Relaxed surfaces of Zr2ZnOsRe2 (Cmcm)

Miller indices refer to the conventional cell with roughly a = 5.2 Å, b = 9.0 Å, c = 8.6 Å. A slab's termination, or an adsorbate's site, needn't be the most stable one. Unless it was free, the lattice is the bulk crystal's, which may come from another functional.

A (001) slab (8 Os, 16 Re, 8 Zn and 16 Zr atoms), relaxed in r2SCAN:
48
Lattice="5.2224 0 0 -0.0886 8.9937 0 0 0 32.2317" pbc="T T F"
Zn -0.069 8.987 7.457
Zr 2.538 7.552 8.225
Zr -0.028 2.929 8.258
Re 2.577 2.994 9.65
Os 1.238 5.244 9.641
Re 3.874 5.243 9.63
Re 5.147 7.451 9.643
Re 1.319 0.771 9.666
Os 3.9 0.761 9.665
Zr 5.183 3.013 11.266
Zr 2.534 7.48 11.257
Zn 2.56 4.503 11.802
Zn 5.122 8.991 11.815
Zr 2.583 1.506 12.365
Zr 5.15 5.997 12.367
Re -0.012 1.542 13.969
Re 1.235 3.724 13.967
Os 3.896 3.737 13.958
Re 2.553 6.035 13.962
Os 1.245 8.231 13.959
Re 3.799 8.219 13.967
Zr 2.593 1.498 15.533
Zr 5.16 6.001 15.533
Zn 2.568 4.501 16.116
Zn 5.133 8.99 16.116
Zr -0.026 2.999 16.699
Zr 2.54 7.489 16.699
Re 1.332 0.772 18.265
Os 3.893 0.76 18.274
Re 2.579 2.955 18.263
Os 1.233 5.259 18.273
Re 3.902 5.271 18.265
Re 5.148 7.456 18.27
Zr -0.016 2.991 19.866
Zr 2.551 7.494 19.864
Zn 2.578 4.5 20.416
Zn -0.082 8.988 20.43
Zr 2.606 1.484 20.966
Zr -0.056 6.01 20.975
Re -0.01 1.502 22.582
Re 1.248 3.725 22.566
Os 3.89 3.736 22.567
Re 2.554 6.04 22.588
Os 1.24 8.246 22.591
Re 3.826 8.248 22.602
Zr 2.595 1.568 23.974
Zr 5.163 5.938 24.007
Zn 2.547 4.504 24.775

A (001) slab (4 Os, 8 Re, 4 Zn and 8 Zr atoms), relaxed in r2SCAN with the first 12 atoms held:
24
Lattice="5.2224 0 0 2.6555 4.4968 0 0 0 31.6549" pbc="T T F"
Zn 0 0 11.808
Zr 5.25 2.997 12.385
Os 1.332 0.76 13.962
Re 3.895 0.772 13.962
Re 2.645 2.961 13.962
Zr 5.25 2.997 15.539
Zn 0 0 16.116
Zr 2.628 1.5 16.693
Re 5.233 1.536 18.27
Re 3.983 3.725 18.27
Os 6.546 3.737 18.27
Zr 2.628 1.5 19.847
Zn 0.011 0.006 7.482
Zr 2.626 1.499 8.188
Re 5.239 1.518 9.654
Re 3.972 3.739 9.654
Os 6.56 3.745 9.666
Zr 2.629 1.501 11.262
Zn 0 0 20.431
Zr 5.248 2.996 20.96
Os 1.32 0.753 22.584
Re 3.895 0.755 22.585
Re 2.631 2.97 22.585
Zr 5.234 2.988 23.925
